Relaxed crystal structures

SrCaMnO4 (I4mm), relaxed in r2SCAN+U:
{"group": "I4mm", "cell": {"a": 3.742, "c": 12.171}, "sites": [["Sr", "2a", 0, 0, 0], ["Ca", "2a", 0, 0, 0.2889], ["Mn", "2a", 0, 0, 0.648], ["O", "2a", 0, 0, 0.4854], ["O", "2a", 0, 0, 0.8037], ["O", "4b", 0, 0.5, 0.1509]]}

SrCaMn2O6 (C2221), relaxed in r2SCAN+U:
{"group": "C222_1", "cell": {"a": 5.422, "b": 9.32, "c": 8.983}, "sites": [["Sr", "4a", 0.0388, 0, 0], ["Ca", "4b", 0, 0.3508, 0.25], ["Mn", "8c", 0.962, 0.3313, 0.6125], ["O", "4a", 0.5768, 0, 0], ["O", "8c", 0.1691, 0.2532, 0.4662], ["O", "4b", 0, 0.8226, 0.25], ["O", "8c", 0.2221, 0.4091, 0.725]]}

Sr4Mn4O11 (Cmmm), relaxed in r2SCAN+U:
{"group": "Cmmm", "cell": {"a": 10.908, "b": 7.689, "c": 5.43}, "sites": [["Sr", "2c", 0.5, 0, 0.5], ["Sr", "2d", 0, 0, 0.5], ["Sr", "4g", 0.2577, 0, 0], ["Mn", "4i", 0.5, 0.2438, 0], ["Mn", "4f", 0.25, 0.25, 0.5], ["O", "2b", 0.5, 0, 0], ["O", "4h", 0.2706, 0, 0.5], ["O", "16r", 0.3769, 0.2751, 0.2442]]}

SrPbMn2O6 (Imma), relaxed in r2SCAN+U:
{"group": "Imma", "cell": {"a": 6.988, "b": 7.056, "c": 10.053}, "sites": [["Sr", "4b", 0, 0, 0.5], ["Pb", "4d", 0.25, 0.25, 0.75], ["Mn", "4a", 0, 0, 0], ["Mn", "4c", 0.25, 0.25, 0.25], ["O", "4e", 0, 0.25, 0.9337], ["O", "4e", 0, 0.25, 0.3237], ["O", "16j", 0.1963, 0.0502, 0.1263]]}

SrCdMn2O6 (C2221), relaxed in r2SCAN+U:
{"group": "C222_1", "cell": {"a": 5.479, "b": 9.341, "c": 8.895}, "sites": [["Sr", "4a", 0.0479, 0, 0], ["Cd", "4b", 0, 0.3555, 0.25], ["Mn", "8c", 0.9516, 0.3323, 0.6123], ["O", "4a", 0.5982, 0, 0], ["O", "8c", 0.1508, 0.2561, 0.4566], ["O", "4b", 0, 0.8203, 0.25], ["O", "8c", 0.2151, 0.4114, 0.7195]]}

Sr2MnCrO6 (Fm-3m), relaxed in r2SCAN+U:
{"group": "Fm-3m", "cell": {"a": 7.617}, "sites": [["Sr", "8c", 0.25, 0.25, 0.25], ["Mn", "4a", 0, 0, 0], ["Cr", "4b", 0.5, 0.5, 0.5], ["O", "24e", 0.2487, 0, 0]]}
